Relaxed crystal structures

Nb15AlC16 (Im-3m), relaxed in r2SCAN:
{"group": "Im-3m", "cell": {"a": 8.939}, "sites": [["Al", "2a", 0, 0, 0], ["Nb", "6b", 0, 0.5, 0.5], ["Nb", "24h", 0, 0.2494, 0.2494], ["C", "12e", 0.2443, 0, 0], ["C", "8c", 0.25, 0.25, 0.25], ["C", "12d", 0.25, 0, 0.5]]}

Nb15WC16 (Im-3m), relaxed in r2SCAN:
{"group": "Im-3m", "cell": {"a": 8.946}, "sites": [["W", "2a", 0, 0, 0], ["Nb", "6b", 0, 0.5, 0.5], ["Nb", "24h", 0, 0.2502, 0.2502], ["C", "12e", 0.2474, 0, 0], ["C", "8c", 0.25, 0.25, 0.25], ["C", "12d", 0.25, 0, 0.5]]}

Nb15MnC16 (Im-3m), relaxed in r2SCAN:
{"group": "Im-3m", "cell": {"a": 8.941}, "sites": [["Mn", "2a", 0, 0, 0], ["Nb", "6b", 0, 0.5, 0.5], ["Nb", "24h", 0, 0.2497, 0.2497], ["C", "12e", 0.246, 0, 0], ["C", "8c", 0.25, 0.25, 0.25], ["C", "12d", 0.25, 0, 0.5]]}

Nb15MnC16 (Im-3m), relaxed in PBEsol:
{"group": "Im-3m", "cell": {"a": 8.866}, "sites": [["Mn", "2a", 0, 0, 0], ["Nb", "6b", 0, 0.5, 0.5], ["Nb", "24h", 0, 0.2499, 0.2499], ["C", "12e", 0.2436, 0, 0], ["C", "8c", 0.25, 0.25, 0.25], ["C", "12d", 0.25, 0, 0.5]]}

Nb15TcC16 (Im-3m), relaxed in r2SCAN:
{"group": "Im-3m", "cell": {"a": 8.941}, "sites": [["Tc", "2a", 0, 0, 0], ["Nb", "6b", 0, 0.5, 0.5], ["Nb", "24h", 0, 0.2504, 0.2504], ["C", "12e", 0.2494, 0, 0], ["C", "8c", 0.25, 0.25, 0.25], ["C", "12d", 0.25, 0, 0.5]]}

GdNb15C16 (Im-3m), relaxed in r2SCAN:
{"group": "Im-3m", "cell": {"a": 9.03}, "sites": [["Gd", "2a", 0, 0, 0], ["Nb", "6b", 0, 0.5, 0.5], ["Nb", "24h", 0, 0.253, 0.253], ["C", "12e", 0.2595, 0, 0], ["C", "8c", 0.25, 0.25, 0.25], ["C", "12d", 0.25, 0, 0.5]]}

Nb15CrC16 (Im-3m), relaxed in r2SCAN:
{"group": "Im-3m", "cell": {"a": 8.937}, "sites": [["Cr", "2a", 0, 0, 0], ["Nb", "6b", 0, 0.5, 0.5], ["Nb", "24h", 0, 0.2498, 0.2498], ["C", "12e", 0.2455, 0, 0], ["C", "8c", 0.25, 0.25, 0.25], ["C", "12d", 0.25, 0, 0.5]]}

Nb15TcC16 (I4mm), relaxed in r2SCAN:
{"group": "I4mm", "cell": {"a": 8.968, "c": 9.042}, "sites": [["Tc", "2a", 0, 0, 0.945], ["Nb", "2a", 0, 0, 0.5223], ["Nb", "4b", 0, 0.5, -0.0018], ["Nb", "8c", 0.2451, 0.2451, -0.0005], ["Nb", "8d", 0.2632, 0, 0.2555], ["Nb", "8d", 0.2545, 0, 0.746], ["C", "2a", 0, 0, 0.1572], ["C", "2a", 0, 0, 0.2976], ["C", "8d", 0.2489, 0, 0.9969], ["C", "8c", 0.249, 0.249, 0.25], ["C", "8d", 0.2519, 0, 0.503], ["C", "4b", 0, 0.5, 0.2511]]}
